Relaxed structures from a DFT study of Ni on Si's site at the Lomer edge dislocation in Si (Fd-3m)

They can include metastable forms and reference structures, such as a clean host or a free molecule. Learned potentials proposed many of the starting structures, and made any amorphous part.

The defect in the dipole's cell (NiSi559, charge -1, net moment 1 μB), relaxed in r2SCAN:
560
Lattice="19.118 -19.3038 -1.9265 19.1181 19.3038 1.9234 0 0 15.3992" pbc="T T T"
Si 19.193 -17.247 -0.002
Si 21.211 -15.866 -0.002
Si 17.382 -15.842 -0.002
Si 15.887 -11.679 -0.002
Si 19.623 -11.738 -0.002
Si 23.467 -11.732 -0.002
Si 12.113 -11.564 -0.006
Si 25.448 -10.368 -0.002
Si 14.038 -10.298 -0.004
Si 17.778 -10.317 -0.002
Si 21.548 -10.344 -0.003
Si 8.273 -6.473 -0.001
Si 12.112 -6.476 -0.002
Si 15.828 -6.307 -0.001
Si 19.536 -6.188 -0.001
Si 23.401 -6.162 -0.002
Si 27.354 -6.035 -0.002
Si 31.278 -6.04 -0.001
Si 10.194 -5.238 -0.001
Si 6.492 -5.022 0
Si 13.897 -5.025 -0.001
Si 17.582 -4.812 -0.002
Si 21.401 -4.798 -0.003
Si 25.294 -4.736 -0.003
Si 33.337 -4.739 -0.001
Si 29.321 -4.577 0
Si 9.007 -1.242 -0.001
Si 11.391 -1.242 -0.001
Si 5.41 -0.764 0
Si 14.991 -0.761 -0.003
Si 1.536 -0.707 0
Si 18.88 -0.687 -0.011
Si 35.896 -0.664 -0.004
Si 22.78 -0.606 -0.037
Si 26.675 -0.58 0.011
Si 31.949 -0.542 -0.004
Si 18.846 -18.591 1.924
Si 17.574 -14.484 1.923
Si 21.391 -14.494 1.923
Si 19.527 -13.106 1.923
Si 23.394 -13.134 1.923
Si 15.82 -12.991 1.924
Si 10.182 -9.028 1.916
Si 14.044 -9.012 1.922
Si 17.782 -8.98 1.924
Si 21.551 -8.952 1.923
Si 25.449 -8.933 1.923
Si 29.314 -8.928 1.923
Si 12.115 -7.758 1.92
Si 8.262 -7.747 1.925
Si 15.889 -7.623 1.923
Si 19.627 -7.557 1.923
Si 23.47 -7.566 1.922
Si 27.378 -7.483 1.923
Si 10.198 -3.991 1.924
Si 6.586 -3.72 1.925
Si 13.809 -3.722 1.924
Si 17.402 -3.45 1.919
Si 21.238 -3.409 1.91
Si 25.175 -3.334 1.921
Si 33.462 -3.339 1.923
Si 29.323 -3.122 1.93
Si 8.509 -2.476 1.924
Si 11.887 -2.477 1.924
Si 4.988 -2.098 1.925
Si 15.408 -2.098 1.922
Si 19.212 -2.038 1.914
Si 23.083 -1.984 1.9
Si 35.567 -2.018 1.922
Si 27.086 -1.909 1.929
Si 31.566 -1.894 1.923
Si 7.939 1.896 1.924
Si 12.456 1.895 1.924
Si 3.935 2.023 1.925
Si 16.463 2.023 1.921
Si 20.328 2.059 1.915
Si 24.121 2.057 1.861
Si 34.513 2.101 1.921
Si 27.611 2.472 1.912
Si 30.993 2.478 1.918
Si 10.197 3.11 1.924
Si 6.043 3.343 1.924
Si 14.352 3.342 1.923
Si 18.305 3.438 1.919
Si 22.142 3.458 1.894
Si 25.683 3.713 1.914
Si 32.914 3.723 1.921
Si 29.299 3.987 1.919
Si 8.257 7.484 1.924
Si 12.133 7.482 1.924
Si 16.04 7.57 1.925
Si 19.871 7.577 1.932
Si 23.613 7.628 1.925
Si 27.354 7.713 1.902
Si 10.195 8.925 1.924
Si 14.06 8.933 1.925
Si 17.951 8.966 1.931
Si 21.722 8.988 1.925
Si 25.454 9.011 1.924
Si 29.288 8.988 1.912
Si 23.682 12.995 1.923
Si 16.11 13.139 1.926
Si 19.976 13.111 1.925
Si 18.112 14.5 1.925
Si 21.928 14.489 1.924
Si 19.195 -17.247 3.848
Si 21.213 -15.865 3.848
Si 17.385 -15.841 3.848
Si 15.89 -11.678 3.85
Si 19.625 -11.737 3.849
Si 23.467 -11.731 3.848
Si 12.12 -11.559 3.849
Si 25.448 -10.368 3.848
Si 14.044 -10.294 3.849
Si 21.549 -10.343 3.848
Si 8.277 -6.472 3.849
Si 12.109 -6.483 3.849
Si 15.828 -6.307 3.847
Si 19.539 -6.182 3.843
Si 23.399 -6.161 3.846
Si 27.353 -6.035 3.847
Si 10.196 -5.237 3.849
Si 6.493 -5.022 3.849
Si 13.894 -5.029 3.848
Si 17.582 -4.81 3.845
Si 21.405 -4.788 3.839
Si 25.291 -4.735 3.845
Si 33.336 -4.737 3.848
Si 9.007 -1.243 3.849
Si 11.389 -1.244 3.849
Si 5.411 -0.764 3.85
Si 14.985 -0.764 3.848
Si 1.538 -0.707 3.85
Si 18.861 -0.704 3.846
Si 22.735 -0.661 3.843
Si 35.899 -0.664 3.847
Si 26.668 -0.55 3.843
Si 31.955 -0.541 3.847
Si 7.547 0.545 3.849
Si 12.848 0.545 3.849
Si 3.603 0.669 3.85
Si 16.793 0.67 3.847
Si 20.67 0.718 3.843
Si 24.538 0.773 3.833
Si 34.091 0.768 3.847
Si 28.115 1.248 3.842
Si 30.497 1.247 3.846
Si 10.196 4.572 3.849
Si 6.169 4.742 3.849
Si 14.224 4.739 3.849
Si 18.12 4.806 3.846
Si 21.939 4.804 3.834
Si 25.601 5.013 3.842
Si 33.01 5.025 3.846
Si 29.304 5.234 3.844
Si 8.232 6.035 3.849
Si 12.16 6.033 3.849
Si 16.117 6.166 3.848
Si 19.986 6.192 3.845
Si 23.68 6.31 3.846
Si 27.381 6.464 3.845
Si 31.224 6.47 3.846
Si 21.724 10.322 3.849
Si 25.458 10.294 3.849
Si 23.614 11.682 3.849
Si 22.118 15.846 3.849
Si 18.29 15.871 3.849
Si 20.308 17.253 3.848
Si 17.781 -10.315 3.85
Si 31.279 -6.041 3.851
Si 29.321 -4.58 3.851
Si 14.06 10.367 3.85
Si 17.953 10.352 3.854
Si 16.037 11.738 3.852
Si 19.879 11.744 3.85
Si 12.134 11.817 3.85
Si 18.846 -18.591 5.774
Si 17.574 -14.485 5.774
Si 21.391 -14.495 5.773
Si 19.527 -13.106 5.773
Si 23.394 -13.135 5.773
Si 15.82 -12.992 5.774
Si 10.183 -9.028 5.783
Si 14.046 -9.01 5.776
Si 17.785 -8.974 5.774
Si 21.551 -8.95 5.773
Si 25.448 -8.932 5.773
Si 29.314 -8.928 5.772
Si 12.116 -7.757 5.778
Si 8.262 -7.747 5.774
Si 15.891 -7.619 5.775
Si 23.469 -7.564 5.773
Si 19.632 -7.548 5.773
Si 27.377 -7.483 5.772
Si 10.196 -3.992 5.775
Si 6.585 -3.72 5.774
Si 13.807 -3.724 5.773
Si 17.396 -3.455 5.773
Si 21.224 -3.428 5.773
Si 25.168 -3.34 5.772
Si 33.461 -3.339 5.773
Si 29.314 -3.114 5.772
Si 8.508 -2.476 5.774
Si 11.885 -2.478 5.774
Si 4.987 -2.098 5.775
Si 15.405 -2.1 5.773
Si 19.205 -2.047 5.773
Si 23.065 -2.013 5.773
Si 35.567 -2.018 5.772
Si 27.062 -1.891 5.772
Si 31.565 -1.893 5.772
Si 7.94 1.896 5.774
Si 12.455 1.895 5.774
Si 3.936 2.023 5.775
Si 16.459 2.022 5.774
Si 20.319 2.055 5.773
Si 24.109 2.091 5.774
Si 34.515 2.102 5.772
Si 27.618 2.476 5.772
Si 30.996 2.478 5.772
Si 10.197 3.11 5.774
Si 6.043 3.343 5.774
Si 14.351 3.342 5.774
Si 18.3 3.437 5.774
Si 22.127 3.463 5.774
Si 25.696 3.721 5.773
Si 32.917 3.724 5.772
Si 29.306 3.992 5.772
Si 8.258 7.483 5.774
Si 12.134 7.481 5.774
Si 16.043 7.567 5.774
Si 19.886 7.555 5.774
Si 23.612 7.619 5.773
Si 27.374 7.738 5.773
Si 10.196 8.925 5.774
Si 14.063 8.931 5.774
Si 17.961 8.953 5.774
Si 21.725 8.984 5.773
Si 25.454 9.008 5.773
Si 29.304 9.006 5.773
Si 23.683 12.996 5.773
Si 16.109 13.143 5.774
Si 19.976 13.113 5.774
Si 18.112 14.501 5.774
Si 21.929 14.489 5.773
Si 19.193 -17.247 7.699
Si 21.212 -15.866 7.698
Si 17.383 -15.842 7.699
Si 15.888 -11.678 7.699
Si 19.623 -11.738 7.698
Si 23.466 -11.732 7.697
Si 12.113 -11.563 7.704
Si 25.448 -10.368 7.697
Si 14.039 -10.297 7.701
Si 17.779 -10.315 7.697
Si 21.548 -10.344 7.697
Si 8.274 -6.473 7.7
Si 12.113 -6.475 7.7
Si 15.83 -6.305 7.7
Si 19.54 -6.181 7.702
Si 23.4 -6.161 7.698
Si 27.353 -6.035 7.697
Si 31.279 -6.042 7.694
Si 10.194 -5.238 7.7
Si 6.492 -5.021 7.699
Si 13.897 -5.024 7.7
Si 17.583 -4.808 7.701
Si 21.405 -4.788 7.706
Si 25.292 -4.735 7.699
Si 33.337 -4.739 7.696
Si 29.322 -4.58 7.694
Si 9.006 -1.243 7.699
Si 11.389 -1.243 7.699
Si 5.411 -0.764 7.7
Si 14.985 -0.765 7.699
Si 1.538 -0.707 7.7
Si 18.861 -0.704 7.701
Si 22.735 -0.661 7.703
Si 35.899 -0.664 7.697
Si 26.668 -0.55 7.702
Si 31.956 -0.541 7.698
Si 7.547 0.545 7.699
Si 12.848 0.545 7.699
Si 3.603 0.669 7.7
Si 16.793 0.669 7.7
Si 20.67 0.718 7.703
Si 24.538 0.773 7.714
Si 34.091 0.768 7.697
Si 28.115 1.248 7.701
Si 30.497 1.248 7.699
Si 10.196 4.572 7.699
Si 6.169 4.742 7.699
Si 14.224 4.739 7.7
Si 18.12 4.806 7.701
Si 21.939 4.804 7.714
Si 25.602 5.013 7.704
Si 33.01 5.024 7.698
Si 29.304 5.233 7.701
Si 8.232 6.035 7.699
Si 12.16 6.033 7.699
Si 16.117 6.165 7.7
Si 19.986 6.192 7.703
Si 23.68 6.31 7.7
Si 27.381 6.464 7.701
Si 31.224 6.47 7.699
Si 21.724 10.323 7.697
Si 25.458 10.294 7.697
Si 14.062 10.365 7.698
Si 17.954 10.352 7.694
Si 16.037 11.738 7.696
Si 19.879 11.744 7.697
Si 23.614 11.682 7.697
Si 12.137 11.814 7.699
Si 22.118 15.846 7.698
Si 18.29 15.871 7.699
Si 20.308 17.253 7.698
Si 18.843 -18.592 9.623
Si 17.568 -14.485 9.624
Si 21.389 -14.494 9.623
Si 19.523 -13.106 9.623
Si 23.392 -13.135 9.622
Si 15.814 -12.992 9.624
Si 10.185 -9.022 9.626
Si 14.046 -9.01 9.624
Si 17.782 -8.98 9.623
Si 21.551 -8.952 9.622
Si 25.449 -8.933 9.622
Si 29.313 -8.928 9.622
Si 12.117 -7.753 9.625
Si 8.259 -7.748 9.625
Si 15.89 -7.621 9.624
Si 19.627 -7.557 9.623
Si 23.47 -7.566 9.623
Si 27.378 -7.483 9.622
Si 10.197 -3.991 9.624
Si 6.585 -3.72 9.624
Si 13.81 -3.72 9.625
Si 17.403 -3.449 9.627
Si 21.238 -3.409 9.636
Si 25.175 -3.335 9.623
Si 33.462 -3.34 9.622
Si 29.324 -3.122 9.614
Si 8.508 -2.476 9.624
Si 11.887 -2.477 9.625
Si 4.987 -2.098 9.625
Si 15.409 -2.096 9.626
Si 19.213 -2.038 9.633
Si 23.083 -1.985 9.645
Si 35.567 -2.019 9.622
Si 27.087 -1.909 9.616
Si 31.567 -1.895 9.621
Si 7.939 1.896 9.624
Si 12.456 1.895 9.625
Si 3.935 2.023 9.625
Si 16.463 2.023 9.626
Si 20.328 2.059 9.632
Si 34.513 2.101 9.623
Si 27.611 2.472 9.632
Si 30.993 2.478 9.627
Si 10.197 3.11 9.624
Si 6.043 3.343 9.624
Si 14.352 3.342 9.625
Si 18.305 3.438 9.629
Si 25.683 3.713 9.632
Si 32.914 3.722 9.624
Si 29.299 3.987 9.626
Si 8.257 7.483 9.624
Si 12.133 7.482 9.624
Si 16.04 7.569 9.624
Si 19.871 7.577 9.615
Si 23.613 7.628 9.621
Si 27.354 7.713 9.644
Si 10.195 8.925 9.624
Si 14.061 8.931 9.624
Si 17.951 8.966 9.618
Si 21.722 8.988 9.621
Si 25.454 9.011 9.622
Si 29.288 8.988 9.633
Si 23.682 12.995 9.623
Si 16.111 13.139 9.622
Si 19.976 13.111 9.623
Si 18.112 14.5 9.623
Si 21.929 14.489 9.623
Si 24.121 2.057 9.686
Si 22.142 3.458 9.654
Si 19.185 -17.246 11.548
Si 21.207 -15.866 11.547
Si 17.37 -15.842 11.548
Si 15.888 -11.678 11.548
Si 19.624 -11.738 11.548
Si 23.466 -11.732 11.547
Si 12.115 -11.56 11.548
Si 25.448 -10.368 11.547
Si 14.04 -10.296 11.548
Si 17.778 -10.317 11.548
Si 21.548 -10.344 11.547
Si 8.273 -6.472 11.549
Si 12.112 -6.476 11.549
Si 15.828 -6.307 11.548
Si 19.536 -6.188 11.547
Si 23.401 -6.162 11.547
Si 27.354 -6.035 11.546
Si 31.278 -6.04 11.546
Si 10.194 -5.237 11.549
Si 6.491 -5.021 11.549
Si 13.896 -5.025 11.549
Si 17.582 -4.812 11.549
Si 21.401 -4.798 11.549
Si 25.294 -4.736 11.548
Si 33.337 -4.739 11.547
Si 29.321 -4.578 11.545
Si 9.007 -1.242 11.549
Si 11.391 -1.242 11.55
Si 5.41 -0.764 11.55
Si 1.536 -0.707 11.55
Si 35.896 -0.664 11.547
Si 26.675 -0.581 11.534
Si 31.95 -0.542 11.548
Si 7.546 0.545 11.549
Si 12.852 0.545 11.55
Si 3.601 0.669 11.55
Si 34.085 0.766 11.546
Si 30.486 1.244 11.549
Si 10.195 4.572 11.549
Si 6.167 4.742 11.549
Si 14.223 4.741 11.55
Si 33.002 5.025 11.548
Si 8.231 6.035 11.549
Si 12.159 6.033 11.549
Si 16.113 6.167 11.55
Si 19.962 6.222 11.538
Si 23.668 6.312 11.54
Si 21.722 10.322 11.548
Si 25.454 10.293 11.549
Si 14.06 10.368 11.548
Si 17.953 10.352 11.547
Si 16.037 11.737 11.548
Si 19.878 11.744 11.548
Si 23.612 11.683 11.547
Si 12.134 11.817 11.547
Si 22.117 15.845 11.548
Si 18.291 15.87 11.549
Si 20.308 17.252 11.548
Si 14.992 -0.76 11.551
Si 18.881 -0.687 11.558
Si 22.78 -0.607 11.583
Si 16.804 0.672 11.552
Si 20.697 0.733 11.567
Si 28.107 1.229 11.555
Si 18.117 4.813 11.552
Si 21.896 4.846 11.558
Si 25.545 4.947 11.599
Si 29.283 5.227 11.555
Si 27.335 6.419 11.571
Si 31.208 6.463 11.552
Si 24.637 0.804 11.679
Si 18.843 -18.592 13.473
Si 17.568 -14.485 13.472
Si 21.389 -14.495 13.472
Si 19.523 -13.107 13.472
Si 23.392 -13.135 13.472
Si 15.813 -12.993 13.472
Si 10.185 -9.022 13.472
Si 14.046 -9.01 13.473
Si 17.783 -8.979 13.473
Si 21.552 -8.952 13.472
Si 25.45 -8.932 13.472
Si 29.313 -8.928 13.472
Si 12.117 -7.754 13.473
Si 8.259 -7.748 13.473
Si 15.891 -7.621 13.473
Si 19.629 -7.556 13.472
Si 23.471 -7.565 13.472
Si 27.378 -7.483 13.472
Si 10.196 -3.991 13.474
Si 6.585 -3.72 13.474
Si 13.809 -3.721 13.473
Si 17.4 -3.453 13.473
Si 21.23 -3.427 13.472
Si 25.176 -3.338 13.472
Si 33.461 -3.34 13.472
Si 29.318 -3.121 13.472
Si 8.508 -2.475 13.474
Si 11.886 -2.478 13.474
Si 4.987 -2.098 13.475
Si 15.409 -2.099 13.473
Si 19.211 -2.047 13.473
Si 23.069 -2.013 13.472
Si 35.567 -2.019 13.472
Si 27.083 -1.905 13.472
Si 31.565 -1.897 13.472
Si 7.94 1.896 13.474
Si 12.465 1.897 13.474
Si 3.932 2.023 13.474
Si 16.491 2.033 13.474
Ni 23.929 1.972 13.474
Si 20.431 2.116 13.473
Si 34.494 2.103 13.471
Si 27.517 2.452 13.472
Si 30.955 2.489 13.472
Si 10.2 3.111 13.474
Si 6.042 3.343 13.474
Si 14.366 3.343 13.474
Si 18.346 3.444 13.474
Si 22.268 3.543 13.473
Si 25.454 3.51 13.473
Si 32.889 3.723 13.471
Si 29.226 3.97 13.472
Si 8.257 7.484 13.474
Si 12.132 7.483 13.474
Si 16.038 7.571 13.474
Si 19.871 7.574 13.473
Si 23.607 7.618 13.473
Si 27.361 7.727 13.473
Si 10.195 8.926 13.474
Si 14.059 8.933 13.474
Si 17.952 8.965 13.474
Si 21.722 8.987 13.473
Si 25.448 9.007 13.473
Si 29.294 8.997 13.472
Si 23.681 12.995 13.473
Si 16.11 13.139 13.474
Si 19.975 13.111 13.473
Si 18.112 14.499 13.474
Si 21.928 14.489 13.473
Si 24.638 0.804 15.267
Si 25.545 4.948 15.346
Si 7.546 0.545 15.399
Si 12.852 0.545 15.398
Si 3.602 0.669 15.399
Si 16.803 0.672 15.395
Si 20.697 0.733 15.379
Si 34.085 0.766 15.396
Si 28.107 1.229 15.388
Si 30.486 1.245 15.394
Si 10.195 4.572 15.398
Si 6.167 4.742 15.398
Si 14.223 4.741 15.398
Si 18.117 4.814 15.396
Si 21.896 4.846 15.388
Si 33.001 5.024 15.395
Si 29.283 5.227 15.389
Si 8.231 6.035 15.398
Si 12.159 6.034 15.398
Si 16.113 6.167 15.398
Si 19.962 6.222 15.409
Si 23.668 6.312 15.405
Si 27.335 6.419 15.374
Si 31.208 6.462 15.392
Si 21.722 10.322 15.398
Si 25.454 10.293 15.396
Si 14.059 10.368 15.399
Si 17.953 10.352 15.401
Si 16.037 11.737 15.4
Si 19.878 11.744 15.399
Si 23.612 11.682 15.398
Si 12.134 11.818 15.399
Si 22.117 15.845 15.398
Si 18.29 15.87 15.399
Si 20.308 17.252 15.398
